Relaxed point defects in HfTi3O8 (P-1)

Each is one defect in a periodic cell, named by the atoms that it adds and removes. Nearby atoms may have rearranged, and its site needn't be the most stable one. Unless it was free, the lattice is the bulk crystal's, which may come from another functional.

Ti in place of one O atom (Hf8O63Ti25, charge +6), loosely relaxed in r2SCAN:
96
Lattice="-0.6286 5.3598 9.3934 -0.2476 5.7574 -9.1733 -10.353 4.7777 0.0807" pbc="T T T"
Hf -4.116 7.213 -6.829
Ti -6.765 9.029 -6.781
O -10.126 8.469 -5.784
O -7.452 7.313 -5.723
O -2.435 7.639 -5.689
O -5.145 8.754 -5.731
O -2.396 4.923 -5.619
O -4.944 5.909 -5.551
O -7.81 9.994 -5.488
Ti -6.502 6.206 -4.546
Ti -4.364 9.887 -4.462
Ti -1.943 6.365 -4.405
Ti -9.29 9.39 -4.397
O -0.655 5.03 -3.682
O -8.826 11.29 -3.467
O -3.32 5.929 -3.364
O -6.079 10.095 -3.431
O -0.787 7.658 -3.329
O -3.543 8.714 -3.261
O -5.848 7.303 -3.191
O -8.506 8.353 -3.193
Hf -1.501 3.706 -2.297
Hf -1.9 9.237 -2.183
Ti -9.236 6.694 -2.094
Ti -4.275 7.092 -2.06
Hf -6.845 8.829 -2.046
Ti -9.653 12.161 -1.715
O -2.219 1.934 -1.282
O -4.691 2.987 -1.157
O -7.635 7.1 -1.081
O -2.627 7.471 -1.146
O -10.125 8.205 -1.069
O -7.468 4.37 -0.965
O -10.003 5.418 -0.968
O -5.052 5.753 -0.987
O -5.118 8.543 -1.006
O -8.037 12.701 -1.036
O -10.533 13.673 -0.973
O -2.491 4.732 -0.875
O -7.987 10.047 -0.93
O -10.584 10.895 -0.857
O -5.498 11.332 -0.897
O -2.891 10.313 -0.829
Ti -1.352 0.837 -0.04
Ti -4.042 4.247 0.086
Ti -6.648 5.948 0.102
Ti -9.507 9.566 0.099
Ti -1.868 6.377 0.217
Ti -4.433 9.9 0.177
Ti -7.109 11.597 0.255
Ti -9.875 15.033 0.302
O -8.247 5.437 1.084
O -3.405 5.909 1.132
O -8.753 11.158 1.144
O -0.714 2.085 1.236
O -5.728 4.469 1.161
O -0.775 4.863 1.242
O -6.164 10.107 1.241
O -3.779 11.479 1.186
O -8.473 8.515 1.315
O -1.203 10.448 1.311
O -3.141 3.2 1.377
O -6.178 7.256 1.403
O -1.151 7.676 1.377
O -3.642 8.775 1.454
O -6.49 12.838 1.474
O -8.973 13.944 1.522
Hf -9.203 6.868 1.94
Ti -1.61 3.653 2.403
Hf -4.4 7.045 2.443
Ti -6.922 8.986 2.446
Ti -2.029 9.217 2.467
Hf -9.725 12.265 2.491
O -10.231 8.053 3.529
O -5.451 8.535 3.541
O -7.926 6.865 3.576
O -2.741 7.512 3.579
O -2.559 4.669 3.683
O -5.161 5.684 3.722
O -8 9.898 3.7
O -10.631 10.994 3.794
Ti -6.64 5.745 4.783
Ti -1.953 6.371 4.805
Ti -4.694 9.673 4.834
Ti -9.606 9.881 4.826
Ti -9.308 7.1 4.856
O -0.833 4.804 5.729
O -3.472 5.78 5.833
O -6.279 9.941 5.797
O -8.817 11.098 5.94
O -6.099 7.056 6.035
O -8.716 8.315 5.969
O -3.796 8.55 6.013
O -1.105 7.508 6.057
Ti -4.45 6.817 7.104
Hf -6.985 8.683 7.162

Ti in place of one O atom (Hf8O63Ti25, charge +3, atomic moments summing to 0.9 μB), loosely relaxed in r2SCAN:
96
Lattice="-0.6286 5.3598 9.3934 -0.2476 5.7574 -9.1733 -10.353 4.7777 0.0807" pbc="T T T"
Hf -4.125 7.233 -6.841
Ti -6.78 9.026 -6.804
O -10.118 8.457 -5.801
O -2.387 4.925 -5.665
O -7.454 7.312 -5.736
O -2.447 7.685 -5.723
O -5.15 8.781 -5.745
O -4.938 5.952 -5.528
O -7.778 10.022 -5.537
Ti -6.555 6.171 -4.558
Ti -1.79 6.386 -4.539
Ti -4.377 9.916 -4.47
Ti -9.356 9.498 -4.447
Ti -9.615 12.626 -4.326
O -0.674 4.959 -3.635
O -6.061 10.103 -3.452
O -3.256 5.958 -3.383
O -8.713 11.223 -3.377
O -0.861 7.649 -3.258
O -3.569 8.738 -3.263
O -5.858 7.286 -3.215
O -8.532 8.394 -3.209
Hf -1.504 3.712 -2.277
Ti -9.209 6.701 -2.167
Ti -4.239 7.044 -2.155
Hf -1.914 9.222 -2.169
Hf -6.854 8.832 -2.099
Ti -9.659 12.221 -1.775
O -2.237 1.935 -1.284
O -4.704 3.022 -1.177
O -7.617 7.098 -1.115
O -2.643 7.477 -1.139
O -10.133 8.215 -1.07
O -7.45 4.38 -0.966
O -9.999 5.448 -0.978
O -5.043 5.793 -0.979
O -5.129 8.571 -1.029
O -8.022 12.688 -0.995
O -2.49 4.748 -0.874
O -5.499 11.346 -0.884
O -10.561 13.733 -0.931
O -7.927 9.961 -0.835
O -2.896 10.314 -0.816
O -10.526 10.908 -0.834
Ti -1.357 0.837 -0.056
Ti -4.063 4.267 0.083
Ti -6.654 5.995 0.095
Ti -9.493 9.491 0.148
Ti -1.833 6.381 0.18
Ti -4.474 9.874 0.169
Ti -7.13 11.555 0.263
Ti -9.861 15.062 0.28
O -5.732 4.471 1.147
O -8.229 5.473 1.082
O -3.385 5.933 1.128
O -0.756 2.132 1.205
O -0.777 4.891 1.244
O -8.741 11.107 1.199
O -3.791 11.493 1.184
O -6.181 10.049 1.27
O -1.173 10.527 1.334
O -3.163 3.234 1.375
O -6.126 7.261 1.394
O -1.144 7.692 1.369
O -8.577 8.359 1.408
O -3.614 8.793 1.444
O -6.492 12.818 1.472
O -8.986 13.94 1.516
Hf -9.351 6.648 2.134
Ti -1.588 3.676 2.415
Hf -4.355 7.078 2.445
Ti -6.987 8.88 2.455
Ti -1.999 9.252 2.46
Hf -9.742 12.236 2.505
O -5.424 8.574 3.538
O -7.827 6.953 3.627
O -2.706 7.526 3.584
O -10.249 8.159 3.569
O -2.563 4.695 3.677
O -5.134 5.717 3.713
O -7.97 9.884 3.717
O -10.607 10.985 3.828
Ti -6.655 5.776 4.738
Ti -1.91 6.362 4.797
Ti -9.617 9.681 4.815
Ti -4.679 9.727 4.844
O -0.87 4.804 5.748
O -3.475 5.805 5.833
O -6.27 9.943 5.814
O -8.84 11.075 5.916
O -6.093 7.059 6.031
O -8.766 8.294 5.999
O -3.798 8.567 6.007
O -1.114 7.503 6.065
Ti -4.463 6.83 7.093
Hf -7.036 8.648 7.128

Ti in place of one O atom (Hf8O63Ti25, charge +1, atomic moments summing to 0.9 μB), loosely relaxed in r2SCAN:
96
Lattice="-0.6286 5.3598 9.3934 -0.2476 5.7574 -9.1733 -10.353 4.7777 0.0807" pbc="T T T"
Hf -4.127 7.23 -6.836
Ti -6.782 9.021 -6.806
O -10.113 8.453 -5.805
O -2.421 4.904 -5.691
O -7.456 7.303 -5.734
O -2.45 7.688 -5.742
O -5.151 8.783 -5.746
O -4.953 5.96 -5.527
O -7.768 10.022 -5.548
Ti -1.753 6.386 -4.562
Ti -6.574 6.147 -4.548
Ti -9.358 9.517 -4.455
Ti -4.394 9.937 -4.471
Ti -9.669 12.581 -4.334
O -0.682 4.939 -3.637
O -3.276 5.972 -3.387
O -6.056 10.108 -3.448
O -8.68 11.187 -3.377
O -3.588 8.749 -3.257
O -5.87 7.284 -3.219
O -0.897 7.643 -3.225
O -8.532 8.388 -3.209
Hf -1.495 3.701 -2.273
Ti -9.193 6.697 -2.196
Ti -4.242 7.041 -2.173
Hf -1.924 9.211 -2.163
Hf -6.857 8.838 -2.109
Ti -9.636 12.283 -1.854
O -2.232 1.933 -1.283
O -4.693 3.034 -1.17
O -7.607 7.102 -1.111
O -2.657 7.478 -1.132
O -10.126 8.228 -1.072
O -7.446 4.385 -0.954
O -9.994 5.458 -0.973
O -5.046 5.798 -0.978
O -5.141 8.581 -1.027
O -7.995 12.701 -0.976
O -2.484 4.749 -0.882
O -5.492 11.358 -0.879
O -10.575 13.762 -0.909
O -7.911 9.969 -0.835
O -2.904 10.313 -0.813
O -10.513 10.939 -0.844
Ti -1.349 0.828 -0.059
Ti -4.06 4.285 0.088
Ti -6.661 5.999 0.097
Ti -9.501 9.526 0.131
Ti -1.805 6.382 0.16
Ti -4.486 9.871 0.185
Ti -7.132 11.558 0.256
Ti -9.871 15.062 0.281
O -5.731 4.469 1.149
O -8.229 5.483 1.092
O -3.375 5.937 1.127
O -0.765 2.136 1.185
O -0.774 4.895 1.229
O -8.74 11.117 1.202
O -3.793 11.497 1.186
O -6.18 10.039 1.28
O -1.181 10.527 1.327
O -3.179 3.235 1.367
O -6.113 7.254 1.399
O -1.139 7.686 1.366
O -8.579 8.382 1.394
O -3.615 8.784 1.44
O -6.492 12.817 1.478
O -8.991 13.939 1.522
Hf -9.353 6.68 2.127
Ti -1.592 3.672 2.41
Hf -4.345 7.071 2.46
Ti -6.986 8.849 2.474
Ti -1.999 9.255 2.473
Hf -9.752 12.223 2.52
O -5.402 8.579 3.541
O -7.817 6.98 3.616
O -2.69 7.518 3.586
O -10.274 8.14 3.55
O -2.568 4.699 3.677
O -5.131 5.72 3.719
O -7.969 9.869 3.723
O -10.599 10.976 3.838
Ti -6.692 5.806 4.745
Ti -1.88 6.341 4.784
Ti -9.609 9.581 4.821
Ti -4.654 9.755 4.846
O -0.879 4.785 5.755
O -3.471 5.812 5.838
O -6.28 9.941 5.814
O -8.836 11.056 5.931
O -6.086 7.068 6.039
O -3.794 8.572 6.013
O -1.113 7.491 6.072
O -8.754 8.241 6.058
Ti -4.456 6.833 7.087
Hf -7.027 8.656 7.137

Ti in place of one O atom (Hf8O63Ti25, charge +5, atomic moments summing to 0.6 μB), loosely relaxed in r2SCAN:
96
Lattice="-0.6286 5.3598 9.3934 -0.2476 5.7574 -9.1733 -10.353 4.7777 0.0807" pbc="T T T"
O -0.461 5.328 -7.923
Hf -4.126 7.239 -6.84
Ti -6.772 9.028 -6.814
O -10.116 8.466 -5.774
O -7.454 7.308 -5.738
O -2.439 7.653 -5.715
O -5.156 8.771 -5.743
O -2.375 4.922 -5.635
O -4.928 5.939 -5.536
O -7.801 10.018 -5.526
Ti -6.511 6.202 -4.557
Ti -1.87 6.394 -4.453
Ti -4.37 9.903 -4.472
Ti -9.314 9.47 -4.401
O -0.659 5.012 -3.647
O -6.079 10.107 -3.457
O -3.276 5.952 -3.38
O -8.788 11.291 -3.422
O -0.797 7.656 -3.29
O -3.545 8.733 -3.268
O -5.843 7.304 -3.208
O -8.51 8.4 -3.205
Hf -1.529 3.719 -2.303
Hf -1.897 9.241 -2.179
Ti -9.247 6.735 -2.096
Ti -4.247 7.076 -2.106
Hf -6.835 8.841 -2.072
Ti -9.665 12.144 -1.73
O -2.244 1.938 -1.304
O -4.697 2.997 -1.173
O -2.618 7.479 -1.152
O -7.617 7.102 -1.115
O -10.141 8.214 -1.092
O -7.452 4.361 -0.989
O -9.997 5.441 -0.958
O -5.027 5.776 -0.995
O -5.105 8.555 -1.02
O -8.045 12.652 -1.014
O -10.532 13.699 -0.964
O -2.474 4.752 -0.869
O -5.506 11.317 -0.888
O -7.961 9.953 -0.839
O -2.859 10.298 -0.778
O -10.529 10.896 -0.808
Ti -1.39 0.858 -0.067
Ti -4.049 4.263 0.074
Ti -6.624 6.007 0.091
Ti -1.847 6.399 0.209
Ti -9.488 9.455 0.196
Ti -4.461 9.873 0.2
Ti -7.122 11.529 0.275
Ti -9.83 15.05 0.25
O -0.787 2.199 1.146
O -5.72 4.458 1.135
O -8.167 5.447 1.052
O -3.388 5.94 1.129
O -8.74 11.068 1.213
O -3.795 11.492 1.184
O -0.779 4.922 1.263
O -6.197 10.021 1.263
O -3.17 3.234 1.382
O -6.111 7.263 1.379
O -1.14 7.751 1.36
O -8.611 8.269 1.392
O -3.603 8.812 1.472
O -6.502 12.805 1.469
O -8.979 13.933 1.504
Hf -9.422 6.503 2.051
Ti -1.599 3.683 2.394
Ti -7.03 8.846 2.434
Hf -4.349 7.09 2.457
Ti -1.973 9.293 2.483
Hf -9.736 12.249 2.489
O -10.274 8.069 3.535
O -5.474 8.547 3.536
O -7.892 6.897 3.567
O -2.708 7.535 3.597
O -2.566 4.687 3.68
O -5.143 5.712 3.707
O -7.998 9.865 3.71
O -10.619 10.987 3.805
Ti -6.647 5.763 4.728
Ti -1.937 6.368 4.807
Ti -9.337 7.046 4.796
Ti -4.707 9.693 4.816
Ti -9.59 9.848 4.845
O -0.842 4.811 5.739
O -3.474 5.786 5.84
O -6.284 9.941 5.803
O -8.826 11.109 5.93
O -6.101 7.048 6.027
O -8.738 8.292 5.965
O -3.813 8.561 5.995
O -1.111 7.511 6.061
Ti -4.477 6.81 7.093
Hf -7.005 8.638 7.131

One O vacancy (Hf8O63Ti24, charge +2), loosely relaxed in r2SCAN:
95
Lattice="8.9514 5.0976 0.0483 -1.6598 10.185 0.0731 -1.0118 4.7909 9.8836" pbc="T T T"
Ti 0.474 4 0.284
Ti 5.381 4.017 0.288
Ti -0.315 9.111 0.301
Ti 4.542 9.135 0.351
O 1.181 5.814 0.865
O 6.076 5.806 0.887
O 0.391 10.877 0.91
O 5.255 10.906 0.963
O 3.29 7.435 1.233
O 8.217 7.439 1.202
O 3.818 4.85 1.306
O 7.383 12.541 1.267
O 2.481 12.552 1.266
O 3.002 9.948 1.363
O 7.894 9.945 1.39
O 7.088 15.032 1.387
O 1.571 3.302 1.628
O 0.765 8.373 1.637
O 5.623 8.355 1.642
O 4.807 13.48 1.685
Hf -0.049 6.534 2.287
Hf 4.791 6.492 2.298
Hf -0.878 11.593 2.306
Hf 3.971 11.62 2.358
Ti 3.176 3.569 2.737
Ti 7.179 8.649 2.721
Ti 2.355 8.686 2.784
Ti 6.42 13.779 2.784
O 1.611 6.788 3.528
O 6.493 6.832 3.453
O 0.816 11.921 3.467
O 5.672 11.969 3.496
O -0.286 2.668 3.689
O -0.69 5.174 3.772
O 4.091 5.169 3.755
O -1.068 7.788 3.766
O 3.841 7.813 3.755
O -1.535 10.272 3.779
O 3.313 10.267 3.79
O 3.016 12.91 3.826
O 1.108 9.332 4.104
O 6.026 9.372 4.067
O 5.206 14.501 4.11
O 1.931 4.134 4.186
Ti 2.623 5.941 4.819
Ti 1.794 11.079 4.807
Ti 6.672 11.147 4.808
Ti 5.948 16.24 4.791
Ti 0.194 4.011 5.003
Ti -0.456 8.961 5.22
Ti 4.451 8.961 5.19
Ti 3.67 14.108 5.216
O 0.239 10.732 5.934
O 5.133 10.739 5.882
O 4.403 15.864 5.946
O 1.148 5.389 6.054
O 3.294 7.183 6.168
O 2.959 9.796 6.216
O 7.755 9.879 6.227
O 2.375 12.278 6.245
O 7.333 12.331 6.211
O -2.029 12.481 6.202
O 2.184 14.908 6.286
O 6.972 14.93 6.298
O 0.615 8.064 6.463
O 5.534 8.131 6.478
O 4.612 13.221 6.536
Ti -0.154 6.306 7.23
Ti 3.911 11.37 7.212
Ti 3.141 16.513 7.249
Ti -0.994 11.265 7.364
Hf 2.277 8.461 7.658
Hf 7.202 8.478 7.674
Hf 6.297 13.536 7.705
Hf 1.602 13.593 7.762
O 1.458 6.625 8.341
O 5.514 11.666 8.326
O 0.607 11.769 8.27
O 4.75 16.786 8.37
O -0.774 5.012 8.616
O 3.239 10.137 8.642
O -1.109 7.514 8.698
O 3.803 7.536 8.712
O -1.636 10.063 8.701
O -1.888 12.593 8.748
O 2.493 15.227 8.72
O 2.975 12.627 8.797
O 0.98 9.2 9.031
O 0.186 14.274 9.003
O 5.922 9.157 9.066
O 5.066 14.258 9.131
Ti 6.596 10.942 9.673
Ti 1.706 10.955 9.669
Ti 0.904 16.06 9.697
Ti 5.754 16.041 9.758

One O vacancy (Hf8O63Ti24, charge +1, atomic moments summing to 0.9 μB), loosely relaxed in r2SCAN:
95
Lattice="8.9514 5.0976 0.0483 -1.6598 10.185 0.0731 -1.0118 4.7909 9.8836" pbc="T T T"
Ti 0.475 4.003 0.278
Ti 5.372 4.024 0.29
Ti -0.319 9.109 0.303
Ti 4.545 9.136 0.356
O 1.189 5.813 0.872
O 6.079 5.813 0.888
O 0.393 10.876 0.913
O 5.256 10.909 0.957
O 3.297 7.446 1.236
O 8.213 7.436 1.202
O 3.827 4.86 1.31
O 7.387 12.537 1.273
O 2.486 12.552 1.255
O 7.893 9.946 1.386
O 3.001 9.952 1.361
O 7.085 15.031 1.386
O 1.561 3.299 1.62
O 0.764 8.369 1.637
O 5.631 8.362 1.645
O 4.805 13.483 1.68
Hf -0.044 6.521 2.291
Hf 4.794 6.497 2.301
Hf -0.879 11.593 2.305
Hf 3.971 11.625 2.354
Ti 7.195 8.653 2.737
Ti 3.161 3.573 2.751
Ti 2.357 8.687 2.785
Ti 6.415 13.773 2.789
O 1.617 6.795 3.526
O 6.497 6.837 3.455
O 0.818 11.915 3.466
O 5.68 11.964 3.483
O -0.273 2.648 3.69
O 3.849 7.829 3.747
O -0.686 5.17 3.769
O 4.114 5.182 3.767
O -1.063 7.777 3.772
O -1.53 10.26 3.775
O 3.313 10.269 3.786
O 3.032 12.899 3.829
O 1.11 9.332 4.102
O 6.029 9.372 4.07
O 5.203 14.5 4.103
O 1.944 4.139 4.168
Ti 2.608 5.918 4.816
Ti 1.8 11.08 4.803
Ti 6.704 11.146 4.798
Ti 5.952 16.236 4.797
Ti 0.193 3.964 5.049
Ti -0.463 8.961 5.223
Ti 4.455 8.969 5.188
Ti 3.651 14.109 5.208
O 0.24 10.729 5.929
O 5.13 10.744 5.875
O 4.396 15.863 5.947
O 1.141 5.394 6.065
O 3.288 7.175 6.167
O 2.952 9.797 6.209
O 7.729 9.884 6.233
O 2.37 12.276 6.243
O 7.329 12.341 6.209
O -2.081 12.463 6.207
O 2.174 14.902 6.286
O 6.959 14.925 6.282
O 0.614 8.07 6.465
O 5.524 8.132 6.482
O 4.607 13.226 6.539
Ti -0.147 6.305 7.225
Ti 3.919 11.376 7.202
Ti 3.136 16.511 7.245
Ti -0.982 11.274 7.35
Hf 2.28 8.462 7.656
Hf 7.196 8.479 7.679
Hf 6.3 13.543 7.702
Hf 1.585 13.585 7.759
O 1.459 6.631 8.346
O 5.515 11.672 8.325
O 0.624 11.765 8.288
O 4.742 16.788 8.375
O -0.776 5.01 8.623
O 3.247 10.137 8.636
O -1.113 7.514 8.699
O 3.803 7.538 8.71
O -1.635 10.066 8.7
O 2.484 15.225 8.717
O -1.896 12.598 8.757
O 2.977 12.632 8.796
O 0.986 9.2 9.028
O 0.18 14.275 9.005
O 5.915 9.164 9.065
O 5.066 14.26 9.129
Ti 6.6 10.946 9.671
Ti 1.713 10.958 9.668
Ti 0.907 16.063 9.697
Ti 5.766 16.042 9.754

One Hf vacancy (Hf7O64Ti24, charge -3, atomic moments summing to 0.9 μB), loosely relaxed in r2SCAN:
95
Lattice="8.9514 5.0976 0.0483 -1.6598 10.185 0.0731 -1.0118 4.7909 9.8836" pbc="T T T"
Ti 0.492 3.977 0.322
Ti 5.374 4.041 0.303
Ti 4.561 9.137 0.331
Ti -0.24 9.265 0.352
O 1.175 5.84 0.855
O 6.065 5.849 0.872
O 0.356 10.925 0.875
O 5.255 10.93 0.931
O 3.281 7.443 1.244
O 8.075 7.546 1.187
O 3.838 4.86 1.281
O 3 9.957 1.346
O 7.89 9.993 1.341
O 2.495 12.534 1.269
O 7.332 12.557 1.331
O 6.924 15.01 1.317
O 1.573 3.371 1.6
O 0.739 8.404 1.68
O 5.582 8.4 1.665
O 4.794 13.498 1.712
Hf -0.06 6.517 2.285
Hf 4.798 6.497 2.294
Hf 3.993 11.624 2.348
Ti 3.033 3.47 2.734
Ti 7.318 8.586 2.738
Ti 2.354 8.686 2.787
Ti 6.421 13.767 2.859
O 1.633 6.827 3.444
O 6.491 6.828 3.424
O 0.875 11.95 3.525
O 5.689 11.951 3.521
O -0.7 5.142 3.716
O 4.118 5.167 3.733
O -1.58 10.137 3.702
O -1.037 7.714 3.807
O 3.829 7.783 3.793
O 3.343 10.251 3.766
O 3.076 12.882 3.84
O -0.338 2.666 3.854
O 1.914 4.234 4.087
O 1.148 9.317 4.117
O 6.031 9.351 4.082
O 5.157 14.48 4.112
Ti 6.002 16.217 4.721
Ti 2.658 5.988 4.752
Ti 1.812 11.107 4.764
Ti 6.749 11.076 4.767
Ti 0.356 3.829 5.188
Ti -0.457 8.962 5.19
Ti 4.49 8.967 5.207
Ti 3.627 14.079 5.219
O 1.081 5.628 5.872
O 0.247 10.715 5.904
O 5.174 10.73 5.897
O 4.334 15.845 5.928
O 3.293 7.165 6.181
O 3.002 9.774 6.228
O 7.828 9.797 6.238
O 2.454 12.253 6.243
O 7.344 12.285 6.218
O 2.118 14.883 6.236
O 6.998 14.891 6.231
O 6.528 17.362 6.295
O 0.596 8.135 6.503
O 5.503 8.144 6.526
O 4.652 13.237 6.543
O -0.228 13.225 6.571
Ti -0.118 6.302 7.186
Ti -0.95 11.391 7.235
Ti 3.97 11.387 7.231
Ti 3.138 16.472 7.244
Hf 2.295 8.462 7.661
Hf 7.194 8.468 7.712
Hf 1.497 13.545 7.684
Hf 6.339 13.559 7.7
O 1.496 6.59 8.285
O 0.665 11.681 8.34
O 5.556 11.693 8.343
O 4.717 16.781 8.398
O -0.752 5.042 8.61
O -1.623 10.127 8.613
O 3.282 10.137 8.637
O -1.08 7.53 8.705
O 3.809 7.571 8.739
O 2.467 15.221 8.66
O -1.931 12.615 8.812
O 2.98 12.627 8.792
O 1.033 9.157 9.064
O 5.954 9.174 9.118
O 0.236 14.234 9.093
O 5.099 14.271 9.118
Ti 1.731 10.94 9.686
Ti 0.859 16.039 9.746
Ti 5.818 16.072 9.735
Ti 6.68 11.027 9.761

One Ti vacancy (Hf8O64Ti23, charge -3, atomic moments summing to 0.9 μB), loosely relaxed in r2SCAN:
95
Lattice="8.9514 5.0976 0.0483 -1.6598 10.185 0.0731 -1.0118 4.7909 9.8836" pbc="T T T"
Ti 0.358 3.987 0.266
Ti 5.404 4.01 0.262
Ti -0.36 9.092 0.334
Ti 4.57 9.129 0.375
O 1.135 5.77 0.946
O 6.11 5.798 0.886
O 0.367 10.908 0.917
O 5.263 10.891 0.936
O 3.405 7.419 1.161
O 8.222 7.452 1.169
O 2.507 12.513 1.228
O 3.866 4.823 1.333
O 3 9.934 1.352
O 7.338 12.489 1.385
O 7.065 15.029 1.401
O 7.865 9.922 1.48
O 1.571 3.29 1.593
O 0.747 8.35 1.637
O 5.653 8.381 1.685
O 4.817 13.455 1.662
Hf 4.889 6.498 2.316
Hf -0.898 11.617 2.304
Hf 3.994 11.604 2.336
Hf -0.099 6.508 2.366
Ti 3.128 3.57 2.739
Ti 2.347 8.676 2.769
Ti 7.231 8.669 2.859
Ti 6.413 13.765 2.852
O 1.66 6.845 3.412
O 0.816 11.941 3.43
O 6.563 6.841 3.46
O 5.664 11.933 3.524
O -0.168 2.723 3.661
O 4.176 5.181 3.745
O -0.742 5.188 3.815
O -1.078 7.793 3.842
O 3.843 7.768 3.78
O 3.381 10.248 3.78
O -1.529 10.287 3.763
O 3.001 12.893 3.786
O 1.956 4.281 4.024
O 1.154 9.336 4.012
O 6.018 9.34 4.148
O 5.157 14.443 4.082
Ti 2.669 6.016 4.74
Ti 1.812 11.098 4.789
Ti 6.723 11.134 4.836
Ti 5.979 16.214 4.935
Ti 0.354 3.857 5.202
Ti 4.424 8.96 5.233
Ti 3.625 14.062 5.23
Ti -0.442 9.16 5.263
O 1.069 5.704 5.815
O 0.345 10.74 5.801
O 5.132 10.714 5.926
O 4.322 15.825 5.941
O 6.361 17.571 6.094
O 3.257 7.23 6.163
O 2.923 9.822 6.227
O 2.481 12.327 6.184
O 6.889 14.822 6.157
O 2.124 14.934 6.237
O 7.834 9.862 6.279
O 7.29 12.24 6.283
O 0.542 8.173 6.528
O 4.675 13.223 6.514
O -0.216 13.374 6.48
O 5.445 8.15 6.554
Ti -0.141 6.303 7.172
Ti 3.921 11.396 7.22
Ti 3.102 16.495 7.258
Hf 7.24 8.407 7.662
Hf 2.245 8.489 7.667
Hf 1.365 13.583 7.653
Hf 6.363 13.592 7.688
O 1.482 6.589 8.28
O 5.536 11.691 8.342
O 4.697 16.749 8.372
O 1.068 11.76 8.491
O -0.766 5.009 8.618
O 3.14 12.793 8.644
O -1.088 7.48 8.693
O 3.778 7.56 8.706
O 3.282 10.135 8.673
O 2.384 15.249 8.662
O -1.701 9.957 8.857
O -2.047 12.628 8.942
O 5.919 9.161 9.045
O 0.987 9.098 9.105
O 4.99 14.236 9.062
O 0.164 14.253 9.106
Ti 6.631 10.933 9.634
Ti 0.882 16.053 9.696
Ti 5.84 16.068 9.712
Ti 1.688 10.776 9.837

One interstitial Ti atom (Hf8O64Ti25, charge +4), loosely relaxed in r2SCAN:
97
Lattice="8.9514 5.0976 0.0483 -1.6598 10.185 0.0731 -1.0118 4.7909 9.8836" pbc="T T T"
Ti 5.389 4.01 0.221
Ti 0.488 4.007 0.319
Ti 4.486 9.048 0.321
Ti -0.348 9.125 0.298
O 1.194 5.802 0.897
O 6.124 5.766 0.88
O 5.221 10.836 0.948
O 0.371 10.873 0.934
O 3.373 7.435 1.212
O 8.222 7.465 1.18
O 7.357 12.544 1.194
O 3.844 4.869 1.293
O 2.966 9.935 1.329
O 2.44 12.526 1.27
O 7.905 9.945 1.435
O 7.056 15.029 1.481
O 1.618 3.263 1.597
O 0.771 8.397 1.597
O 4.775 13.412 1.63
O 5.647 8.376 1.68
Hf -0.076 6.601 2.244
Hf -0.93 11.611 2.217
Hf 4.905 6.502 2.282
Hf 3.961 11.58 2.31
Ti 3.227 3.641 2.655
Ti 6.329 13.698 2.727
Ti 2.322 8.655 2.764
Ti 7.187 8.697 2.773
O 1.631 6.916 3.424
O 6.62 6.844 3.468
O 5.672 11.906 3.469
O 0.711 12.003 3.638
O -0.098 2.957 3.722
O 4.298 5.142 3.734
O -1.065 8.013 3.653
O -0.801 5.405 3.768
O 3.859 7.709 3.799
O 3.418 10.19 3.766
O 2.97 12.799 3.803
O 2.009 4.451 3.924
O -1.476 10.598 3.986
O 6.039 9.309 4.15
O 1.143 9.41 4.093
O 5.22 14.372 4.131
Ti 2.84 6.128 4.673
Ti 2.047 10.989 4.797
Ti 6.549 11.101 4.863
Ti 5.716 16.052 4.915
Ti 0.37 4.568 4.979
Ti -0.603 12.166 4.988
Ti -0.492 8.956 5.216
Ti 4.473 8.88 5.269
Ti 3.541 13.98 5.272
O 1.185 5.902 5.849
O 0.232 10.787 5.945
O 5.104 10.649 5.966
O 4.294 15.695 6.044
O 3.354 7.278 6.18
O 2.893 9.835 6.217
O 2.419 12.323 6.181
O 7.341 12.285 6.156
O 2.064 14.941 6.23
O 6.632 17.179 6.25
O 7.892 9.849 6.277
O -0.239 13.408 6.294
O 7.023 14.795 6.353
O 5.593 8.056 6.476
O 4.629 13.156 6.53
O 0.549 8.21 6.551
Ti -0.168 6.367 7.291
Ti 3.871 11.391 7.292
Ti 3.082 16.476 7.334
Hf 7.234 8.421 7.639
Ti -1.049 11.219 7.556
Hf 2.248 8.458 7.673
Hf 6.28 13.476 7.712
Hf 1.399 13.576 7.663
O 1.463 6.603 8.328
O 5.504 11.623 8.341
O 0.608 11.691 8.327
O 4.728 16.743 8.401
O -0.766 4.965 8.667
O -1.097 7.457 8.673
O 3.803 7.497 8.717
O 3.269 10.089 8.663
O -1.859 12.557 8.693
O 2.902 12.589 8.724
O 2.432 15.174 8.685
O -1.666 9.982 8.785
O 5.938 9.12 9.035
O 0.995 9.172 9.08
O 5.023 14.186 9.126
O 0.149 14.265 9.058
Ti 1.723 10.943 9.698
Ti 6.612 10.905 9.653
Ti 0.902 16.026 9.716
Ti 5.685 15.961 9.78
